Relaxed structures: I4/m Ba2CaWO6(112) on F-43m InSb(110)

2 cells of Ba2CaWO6(112) on 3 of InSb(110), with [1-10] along [1-1-2]; the film is strained by −4.6% and −4.6% in the plane and +3.7% along its normal. The learned potential PET-MAD placed the film on the substrate, for up to three pairs of terminations. DFT then relaxed up to 6 Å on each side of the interface, with the rest of the substrate held and the rest of the film rigid, and the same atoms of each slab alone.

The interface (28 Ba, 14 Ca, 30 In, 84 O, 30 Sb and 14 W atoms), relaxed in r2SCAN+rVV10:
200
Lattice="4.6157 6.5275 0 -9.2313 6.5275 0 0 0 57.6" pbc="T T F"
Sb -4.616 5.098 6.987
Sb 0 5.098 6.987
Sb -4.616 11.625 6.987
In -2.311 3.734 7.804
In 2.305 3.734 7.804
In -2.311 10.262 7.804
In -4.609 6.472 9.487
In 0.006 6.472 9.487
In -4.609 13 9.487
Sb -6.917 8.11 9.582
Sb -2.302 8.11 9.582
Sb 2.314 8.11 9.582
In -2.308 3.264 11.856
In 2.308 3.264 11.856
Sb -4.616 4.896 11.856
Sb 0 4.896 11.856
In -2.308 9.791 11.856
Sb -4.616 11.423 11.856
In 0 0 14.164
Sb -2.308 1.632 14.164
In -4.616 6.527 14.164
In 0 6.527 14.164
Sb -6.924 8.159 14.164
Sb -2.308 8.159 14.164
In -2.308 3.264 16.472
In 2.308 3.264 16.472
Sb -4.616 4.896 16.472
Sb 0 4.896 16.472
In -2.308 9.791 16.472
Sb -4.616 11.423 16.472
In 0 0 18.779
Sb -2.308 1.632 18.779
In -4.616 6.527 18.779
In 0 6.527 18.779
Sb -6.924 8.159 18.779
Sb -2.308 8.159 18.779
In -2.308 3.264 21.087
In 2.308 3.264 21.087
Sb -4.616 4.896 21.087
Sb 0 4.896 21.087
In -2.308 9.791 21.087
Sb -4.616 11.423 21.087
In 0 0 23.395
Sb -2.308 1.632 23.395
In -4.616 6.527 23.395
In 0 6.527 23.395
Sb -6.924 8.159 23.395
Sb -2.308 8.159 23.395
In -2.295 10.026 25.533
Sb -4.759 11.354 25.633
In -2.282 3.223 25.718
Sb -0.053 4.94 25.699
In 2.147 3.189 25.762
Sb -4.526 4.978 25.752
In -4.592 7.017 27.745
Sb -2.019 8.303 27.741
In 4.343 6.551 27.806
Sb -2.463 1.8 28.104
In 0.072 6.257 28.204
Sb -7.105 8.144 28.166
O -1.853 9.424 29.423
O -4.992 11.99 29.64
O -4.514 6.4 29.95
O -0.115 3.416 30.087
Ca -3.412 10.699 30.537
Ba 2.404 4.129 30.69
O -4.718 8.911 30.746
Ba -4.585 3.969 30.903
Ba 0.093 0.887 31.147
Ca 1.308 7.32 31.052
Ba -2.185 7.442 31.109
O -6.791 5.921 31.221
W -5.563 7.34 31.206
O -2.203 2.611 31.543
W -1.002 4.075 31.484
O -0.098 5.698 31.478
O -2.534 5.097 31.954
O -6.866 8.388 32.131
O 2.471 6.361 32.719
O -4.633 6.881 32.685
O 0.025 8.135 32.748
O -2.196 9.651 32.73
O -4.592 11.305 32.764
O -0.144 3.513 32.964
O 0.11 0.681 33.911
O -4.573 4.005 33.88
Ba -6.804 5.659 34.109
Ca -3.283 5.684 34.119
W 3.642 5.676 34.069
W -1.005 9 34.082
Ca 1.359 2.422 34.158
Ba -4.424 9.053 34.239
Ba -2.189 2.371 34.263
Ba 0.245 5.805 34.275
O -2.085 7.457 34.325
O 2.531 4.199 34.424
O 2.616 6.611 35.49
O 0.163 8.311 35.513
O -1.999 9.875 35.49
O -4.453 11.574 35.513
O 0.011 3.158 35.845
O -2.152 4.734 35.824
O -4.605 6.422 35.845
O -6.768 7.998 35.824
O 0.106 5.575 36.96
O -4.51 8.839 36.96
Ba 0.158 0.805 37.23
Ba -4.457 4.069 37.23
W -0.992 4.07 37.203
Ba 2.472 4.072 37.176
W -5.608 7.334 37.203
Ba -2.144 7.336 37.176
Ca 1.315 7.334 37.203
Ca -3.301 10.598 37.203
O -2.093 2.567 37.438
O -6.709 5.831 37.438
O 0.164 3.414 38.585
O -1.998 4.978 38.562
O -4.452 6.678 38.585
O -6.614 8.242 38.562
O 2.465 6.366 38.895
O 0.011 8.053 38.917
O -2.151 9.63 38.895
O -4.604 11.317 38.917
O 0.107 0.679 40.032
O -4.509 3.943 40.032
Ba -2.143 2.44 40.248
Ba -6.759 5.704 40.248
Ca 1.316 2.438 40.274
Ca -3.3 5.702 40.274
Ba 0.159 5.7 40.302
W 3.624 5.702 40.275
Ba -4.456 8.963 40.302
W -0.992 8.965 40.275
O 2.523 4.199 40.51
O -2.092 7.462 40.51
O 2.618 6.61 41.633
O -1.998 9.873 41.633
O 0.165 8.309 41.656
O -4.451 11.573 41.656
O 0.012 3.157 41.989
O -2.15 4.733 41.967
O -4.603 6.421 41.989
O -6.766 7.997 41.967
O 0.108 5.574 43.104
O -4.508 8.838 43.104
W -0.991 4.069 43.346
Ba 2.474 4.071 43.32
W -5.607 7.333 43.346
Ba -2.142 7.335 43.32
Ca 1.317 7.333 43.346
Ca -3.299 10.597 43.346
Ba 0.16 0.804 43.374
Ba -4.455 4.067 43.374
O -2.091 2.566 43.581
O -6.707 5.83 43.581
O 0.165 3.413 44.728
O -1.997 4.977 44.705
O -4.45 6.677 44.728
O -6.612 8.241 44.705
O 2.466 6.365 45.039
O -2.149 9.628 45.039
O 0.013 8.052 45.06
O -4.603 11.316 45.06
O 0.117 0.68 46.126
O -4.499 3.944 46.126
Ba -2.178 2.367 46.267
Ba -6.793 5.631 46.267
Ca 1.28 2.467 46.419
Ca -3.336 5.731 46.419
Ba 0.205 5.752 46.384
Ba -4.41 9.016 46.384
W 3.642 5.717 46.473
W -0.973 8.981 46.473
O 2.572 4.178 46.663
O -2.044 7.442 46.663
O 2.585 6.648 47.73
O -2.03 9.912 47.73
O -2.046 4.551 47.831
O -6.662 7.815 47.831
O 0.194 8.337 47.85
O -4.421 11.601 47.85
O 0.22 3.08 48.386
O -4.396 6.344 48.386
W -1.114 4.124 49.304
W -5.729 7.387 49.304
Ba 2.544 4.098 49.441
O 0.178 5.478 49.366
Ba -2.071 7.362 49.441
O -4.438 8.742 49.366
Ba 0.181 0.75 49.689
Ba -4.434 4.014 49.689
Ca 1.5 7.238 49.721
Ca -3.116 10.502 49.721
O -1.826 2.522 49.895
O -6.441 5.786 49.895
O -2.075 4.996 50.578
O -6.69 8.26 50.578
O 3.034 6.046 50.663
O -1.582 9.31 50.663

The strained slab of I4/m Ba2CaWO6(112) alone (28 Ba, 14 Ca, 84 O and 14 W atoms), relaxed in r2SCAN+rVV10:
140
Lattice="4.6157 6.5275 0 -9.2313 6.5275 0 0 0 34.56" pbc="T T F"
O -0.444 8.79 6.919
O -5.057 12.053 6.918
O 0.045 3.304 6.982
O -4.575 6.569 6.981
O -0.204 5.786 7.654
O -4.819 9.049 7.656
Ca 1.093 7.594 7.804
Ca -3.521 10.857 7.803
Ba 2.408 4.291 7.872
Ba -2.209 7.554 7.87
Ba 0.05 0.951 8.123
Ba -4.565 4.216 8.123
O -2.207 2.831 8.2
O -6.823 6.093 8.205
W -0.909 4.183 8.254
W -5.525 7.447 8.255
O -2.241 5.227 9.186
O -6.857 8.492 9.185
O 0.028 3.756 9.721
O 2.393 6.489 9.706
O -4.587 7.02 9.722
O -2.223 9.752 9.706
O 0.01 8.174 9.833
O -4.606 11.438 9.833
O 0.019 0.864 10.896
O -4.597 4.128 10.896
Ca 1.314 2.572 11.141
Ca -3.302 5.836 11.141
W 3.564 5.849 11.081
W -1.052 9.113 11.081
Ba -2.232 2.553 11.163
Ba -6.848 5.816 11.163
Ba 0.152 5.938 11.283
Ba -4.464 9.201 11.283
O 2.472 4.36 11.436
O -2.143 7.623 11.437
O 2.578 6.773 12.496
O 0.124 8.473 12.519
O -2.038 10.037 12.496
O -4.491 11.737 12.519
O -2.191 4.897 12.83
O -6.806 8.161 12.83
O -0.028 3.321 12.851
O -4.644 6.585 12.851
O 0.067 5.738 13.966
O -4.548 9.002 13.966
Ba 0.12 0.967 14.236
Ba -4.496 4.231 14.236
W -1.031 4.233 14.209
Ba 2.433 4.235 14.182
W -5.647 7.496 14.209
Ba -2.182 7.499 14.182
Ca 1.276 7.497 14.209
Ca -3.339 10.76 14.209
O -2.132 2.73 14.444
O -6.747 5.994 14.444
O 0.125 3.577 15.591
O -2.037 5.141 15.568
O -4.49 6.841 15.591
O -6.653 8.405 15.568
O 2.426 6.528 15.902
O -0.027 8.216 15.923
O -2.19 9.792 15.902
O -4.643 11.48 15.923
O 0.068 0.842 17.038
O -4.547 4.106 17.038
Ba -2.182 2.603 17.254
Ca 1.277 2.601 17.28
Ba -6.797 5.866 17.254
Ca -3.339 5.864 17.28
Ba 0.121 5.862 17.308
W 3.585 5.864 17.281
Ba -4.495 9.126 17.308
W -1.03 9.128 17.281
O 2.485 4.361 17.516
O -2.131 7.625 17.516
O 2.579 6.772 18.64
O -2.036 10.036 18.64
O 0.126 8.472 18.662
O -4.49 11.736 18.662
O -0.026 3.32 18.995
O -2.189 4.896 18.973
O -4.642 6.583 18.995
O -6.804 8.159 18.973
O 0.069 5.737 20.11
O -4.547 9.001 20.11
Ba 2.435 4.234 20.326
Ba -2.181 7.498 20.326
Ba 0.122 0.966 20.38
Ba -4.494 4.23 20.38
W -1.029 4.231 20.352
W -5.645 7.495 20.352
Ca 1.278 7.495 20.352
Ca -3.338 10.759 20.352
O -2.13 2.729 20.587
O -6.746 5.992 20.587
O 0.127 3.576 21.734
O -2.035 5.14 21.711
O -4.489 6.839 21.734
O -6.651 8.403 21.711
O 2.428 6.527 22.045
O -2.188 9.791 22.045
O -0.026 8.215 22.066
O -4.641 11.478 22.066
O 0.078 0.843 23.133
O -4.537 4.107 23.133
Ba -2.216 2.53 23.273
Ba -6.832 5.793 23.273
Ca 1.241 2.629 23.425
Ca -3.375 5.893 23.425
Ba 0.167 5.914 23.39
Ba -4.449 9.178 23.39
W 3.604 5.88 23.479
W -1.012 9.143 23.479
O 2.534 4.341 23.669
O -2.082 7.605 23.669
O 2.547 6.811 24.736
O -2.069 10.075 24.736
O -2.084 4.714 24.837
O -6.7 7.978 24.837
O 0.156 8.5 24.856
O -4.46 11.764 24.856
O 0.181 3.242 25.392
O -4.434 6.506 25.392
W -1.152 4.286 26.31
W -5.768 7.55 26.31
Ba 2.506 4.26 26.447
O 0.139 5.641 26.372
Ba -2.11 7.524 26.447
O -4.477 8.904 26.372
Ba 0.143 0.912 26.695
Ba -4.473 4.176 26.695
Ca 1.461 7.4 26.727
Ca -3.154 10.664 26.727
O -1.864 2.685 26.901
O -6.48 5.949 26.901
O -2.113 5.158 27.584
O -6.729 8.422 27.584
O 2.995 6.209 27.669
O -1.621 9.472 27.669

The interface (28 Ba, 14 Ca, 30 In, 84 O, 30 Sb and 14 W atoms), relaxed in r2SCAN+rVV10:
200
Lattice="4.6157 6.5275 0 -9.2313 6.5275 0 0 0 57.6" pbc="T T F"
Sb -4.616 5.098 7.008
Sb 0 5.098 7.008
Sb -4.616 11.625 7.008
In -2.311 3.734 7.826
In 2.305 3.734 7.826
In -2.311 10.262 7.826
In -4.609 6.472 9.509
In 0.006 6.472 9.509
In -4.609 13 9.509
Sb -6.917 8.11 9.604
Sb -2.302 8.11 9.604
Sb 2.314 8.11 9.604
In -2.308 3.264 11.878
In 2.308 3.264 11.878
Sb -4.616 4.896 11.878
Sb 0 4.896 11.878
In -2.308 9.791 11.878
Sb -4.616 11.423 11.878
In 0 0 14.186
Sb -2.308 1.632 14.186
In -4.616 6.527 14.186
In 0 6.527 14.186
Sb -6.924 8.159 14.186
Sb -2.308 8.159 14.186
In -2.308 3.264 16.494
In 2.308 3.264 16.494
Sb -4.616 4.896 16.494
Sb 0 4.896 16.494
In -2.308 9.791 16.494
Sb -4.616 11.423 16.494
In 0 0 18.801
Sb -2.308 1.632 18.801
In -4.616 6.527 18.801
In 0 6.527 18.801
Sb -6.924 8.159 18.801
Sb -2.308 8.159 18.801
In -2.308 3.264 21.109
In 2.308 3.264 21.109
Sb -4.616 4.896 21.109
Sb 0 4.896 21.109
In -2.308 9.791 21.109
Sb -4.616 11.423 21.109
In 0 0 23.417
Sb -2.308 1.632 23.417
In -4.616 6.527 23.417
In 0 6.527 23.417
Sb -6.924 8.159 23.417
Sb -2.308 8.159 23.417
In -2.194 9.965 25.542
Sb -4.63 11.348 25.598
In 2.194 3.355 25.691
Sb -4.436 4.948 25.745
In -2.302 3.065 25.841
Sb -0.153 4.9 25.792
In -4.355 7.05 27.671
Sb -7.115 7.829 27.664
In -0.147 6.667 28.027
Sb -2.115 8.761 28.042
Sb 2.372 7.925 28.096
In -4.745 12.443 28.157
O -6.926 8.495 29.584
O -0.095 3.598 29.711
O -2.484 5.198 29.712
O -4.782 6.799 29.764
O -0.132 6.177 30.317
W -1.195 4.533 30.804
Ba 2.196 4.454 30.764
O -4.703 9.28 30.914
Ca -3.497 11.046 30.869
Ba 0.007 1.37 31.044
Ba -4.585 4.549 31.027
W -5.79 7.776 31.017
Ca 1.143 7.806 30.999
Ba -2.409 7.683 31.171
O -2.23 3.041 31.34
O -6.951 6.29 31.26
O 0.093 4.114 32.302
O -6.879 8.724 32.287
O -2.092 5.496 32.365
O -4.716 7.094 32.436
O 2.245 6.753 32.58
O -0.197 8.511 32.615
O -2.331 10.109 32.601
O -4.796 11.782 32.627
O -0.123 1.189 33.729
O -4.675 4.409 33.714
Ba -2.294 2.962 33.993
Ca 1.107 2.965 33.978
Ba -6.958 6.203 33.985
Ca -3.462 6.159 34.039
Ba -0.025 6.163 34.046
W 3.433 6.168 33.988
Ba -4.663 9.452 34.024
W -1.178 9.458 34.009
O -2.287 7.959 34.243
O 2.372 4.667 34.336
O 2.446 7.108 35.355
O -0.007 8.807 35.377
O -2.17 10.371 35.355
O -4.623 12.071 35.377
O -0.16 3.655 35.71
O -2.322 5.231 35.688
O -4.775 6.919 35.71
O -6.938 8.495 35.688
O -0.064 6.072 36.825
O -4.68 9.336 36.825
Ba 2.302 4.569 37.041
Ba -2.314 7.833 37.041
Ba -0.012 1.301 37.095
Ba -4.627 4.565 37.095
W -1.163 4.567 37.067
W -5.778 7.831 37.067
Ca 1.145 7.831 37.067
Ca -3.471 11.095 37.067
O -2.263 3.064 37.303
O -6.879 6.328 37.303
O -0.006 3.911 38.449
O -2.169 5.475 38.426
O -4.622 7.175 38.449
O -6.784 8.739 38.426
O 2.294 6.862 38.76
O -0.159 8.55 38.781
O -2.321 10.126 38.76
O -4.774 11.814 38.781
O -0.063 1.176 39.897
O -4.679 4.44 39.897
Ba -2.313 2.937 40.112
Ca 1.145 2.935 40.139
Ba -6.929 6.2 40.112
Ca -3.47 6.198 40.139
W 3.454 6.198 40.139
W -1.162 9.462 40.139
Ba -0.011 6.197 40.167
Ba -4.627 9.46 40.167
O 2.353 4.695 40.374
O -2.263 7.959 40.374
O 2.448 7.106 41.498
O -0.006 8.806 41.521
O -2.168 10.37 41.498
O -4.621 12.07 41.521
O -2.321 5.23 41.832
O -6.936 8.494 41.832
O -0.158 3.654 41.853
O -4.774 6.918 41.853
O -0.063 6.071 42.968
O -4.678 9.335 42.968
Ba -0.01 1.3 43.238
Ba -4.626 4.564 43.238
W -1.161 4.566 43.211
Ba 2.303 4.568 43.184
W -5.777 7.83 43.211
Ba -2.312 7.832 43.184
Ca 1.146 7.83 43.211
Ca -3.469 11.094 43.211
O -2.262 3.063 43.446
O -6.877 6.327 43.446
O -0.005 3.91 44.593
O -2.167 5.474 44.57
O -4.62 7.174 44.593
O -6.783 8.738 44.57
O 2.296 6.861 44.903
O -0.157 8.549 44.925
O -2.32 10.125 44.903
O -4.773 11.813 44.925
O -0.056 1.188 45.976
O -4.671 4.452 45.976
Ca 1.154 2.942 46.281
Ba -2.259 3.009 46.284
Ba -0.041 6.149 46.342
Ca -3.461 6.206 46.281
W 3.472 6.218 46.252
Ba -6.874 6.272 46.284
Ba -4.656 9.413 46.342
W -1.144 9.482 46.252
O 2.381 4.709 46.534
O -2.235 7.973 46.534
O 2.505 7.136 47.662
O 0.016 8.87 47.685
O -2.111 10.4 47.662
O -4.599 12.134 47.685
O -0.155 3.687 47.959
O -2.309 5.228 47.953
O -4.771 6.951 47.959
O -6.925 8.492 47.953
O -0.038 6.127 49.122
O -4.654 9.39 49.122
Ba 2.213 4.434 49.17
Ba -2.402 7.698 49.17
Ca 1.179 7.869 49.19
Ca -3.437 11.133 49.19
Ba 0.14 1.5 49.328
Ba -4.476 4.764 49.328
W -1.139 4.583 49.547
W -5.755 7.847 49.547
O -2.24 3.036 49.662
O -6.856 6.299 49.662
O 0.131 3.889 50.613
O -2.218 5.558 50.608
O -4.484 7.153 50.613
O -6.833 8.822 50.608

The strained slab of I4/m Ba2CaWO6(112) alone (28 Ba, 14 Ca, 84 O and 14 W atoms), relaxed in r2SCAN+rVV10:
140
Lattice="4.6157 6.5275 0 -9.2313 6.5275 0 0 0 34.56" pbc="T T F"
O -0.107 3.602 6.805
O -2.445 5.259 6.8
O -4.723 6.865 6.805
O -7.06 8.523 6.8
O -0.088 6.106 7.812
O -4.703 9.37 7.812
W -1.189 4.557 7.874
W -5.805 7.821 7.873
Ba 2.156 4.39 8.113
Ba -2.46 7.654 8.113
Ba 0.064 1.433 8.243
Ba -4.552 4.696 8.243
Ca 1.11 7.804 8.225
Ca -3.506 11.068 8.225
O -2.287 3.012 8.297
O -6.903 6.276 8.296
O -0.024 3.903 9.473
O -2.186 5.443 9.47
O -4.64 7.166 9.473
O -6.802 8.707 9.469
O 2.263 6.802 9.736
O -2.353 10.067 9.737
O -0.212 8.533 9.757
O -4.827 11.796 9.757
O -0.099 1.169 10.882
O -4.714 4.433 10.882
Ca 1.129 2.932 11.141
Ba -2.287 2.997 11.065
Ba -0.071 6.132 11.128
Ca -3.487 6.196 11.141
Ba -6.903 6.261 11.065
Ba -4.687 9.396 11.127
W 3.43 6.187 11.174
W -1.186 9.451 11.174
O 2.344 4.685 11.429
O -2.271 7.949 11.429
O 2.44 7.113 12.495
O -0.013 8.812 12.518
O -2.176 10.376 12.495
O -4.629 12.076 12.518
O -2.328 5.236 12.829
O -6.944 8.5 12.829
O -0.166 3.66 12.851
O -4.782 6.924 12.851
O -0.07 6.077 13.966
O -4.686 9.341 13.966
Ba -0.018 1.306 14.236
Ba -4.634 4.57 14.236
W -1.169 4.572 14.208
Ba 2.295 4.574 14.182
W -5.785 7.836 14.208
Ba -2.32 7.838 14.182
Ca 1.138 7.836 14.208
Ca -3.477 11.1 14.208
O -2.27 3.069 14.444
O -6.885 6.333 14.444
O -0.013 3.916 15.59
O -2.175 5.48 15.567
O -4.628 7.18 15.59
O -6.791 8.744 15.567
O 2.288 6.867 15.901
O -0.165 8.555 15.922
O -2.328 10.131 15.901
O -4.781 11.819 15.922
O -0.07 1.181 17.037
O -4.685 4.445 17.037
Ba -2.319 2.942 17.253
Ca 1.139 2.94 17.28
Ba -6.935 6.205 17.253
Ca -3.476 6.203 17.28
Ba -0.017 6.202 17.308
W 3.448 6.203 17.28
Ba -4.633 9.465 17.308
W -1.168 9.467 17.28
O 2.347 4.7 17.515
O -2.269 7.964 17.515
O 2.442 7.111 18.639
O -2.174 10.375 18.639
O -0.012 8.811 18.662
O -4.628 12.075 18.662
O -0.164 3.659 18.994
O -2.327 5.235 18.973
O -4.78 6.923 18.994
O -6.942 8.499 18.973
O -0.069 6.076 20.109
O -4.684 9.34 20.109
Ba 2.297 4.573 20.325
Ba -2.319 7.837 20.325
Ba -0.016 1.305 20.379
Ba -4.632 4.569 20.379
W -1.167 4.571 20.352
W -5.783 7.835 20.352
Ca 1.14 7.835 20.352
Ca -3.476 11.098 20.352
O -2.268 3.068 20.587
O -6.884 6.332 20.587
O -0.011 3.915 21.733
O -2.173 5.479 21.711
O -4.627 7.179 21.733
O -6.789 8.743 21.711
O 2.29 6.866 22.044
O -2.326 10.13 22.044
O -0.163 8.554 22.066
O -4.779 11.818 22.066
O -0.062 1.193 23.117
O -4.677 4.457 23.117
Ca 1.148 2.947 23.422
Ba -2.265 3.014 23.425
Ca -3.467 6.211 23.422
W 3.466 6.223 23.392
Ba -6.88 6.277 23.425
W -1.15 9.487 23.392
Ba -0.047 6.154 23.483
Ba -4.662 9.418 23.483
O 2.375 4.714 23.675
O -2.241 7.978 23.675
O 2.499 7.141 24.803
O 0.01 8.876 24.826
O -2.117 10.405 24.803
O -4.605 12.139 24.826
O -0.161 3.692 25.1
O -2.316 5.233 25.094
O -4.777 6.956 25.1
O -6.931 8.497 25.094
Ba 2.207 4.439 26.311
O -0.044 6.132 26.263
Ba -2.408 7.703 26.311
Ca 1.173 7.874 26.331
O -4.66 9.395 26.263
Ca -3.443 11.138 26.331
Ba 0.134 1.506 26.469
Ba -4.482 4.769 26.469
W -1.145 4.588 26.688
W -5.761 7.852 26.688
O -2.247 3.041 26.803
O -6.862 6.304 26.803
O -2.224 5.563 27.748
O -6.84 8.827 27.748
O 0.125 3.894 27.754
O -4.491 7.158 27.754
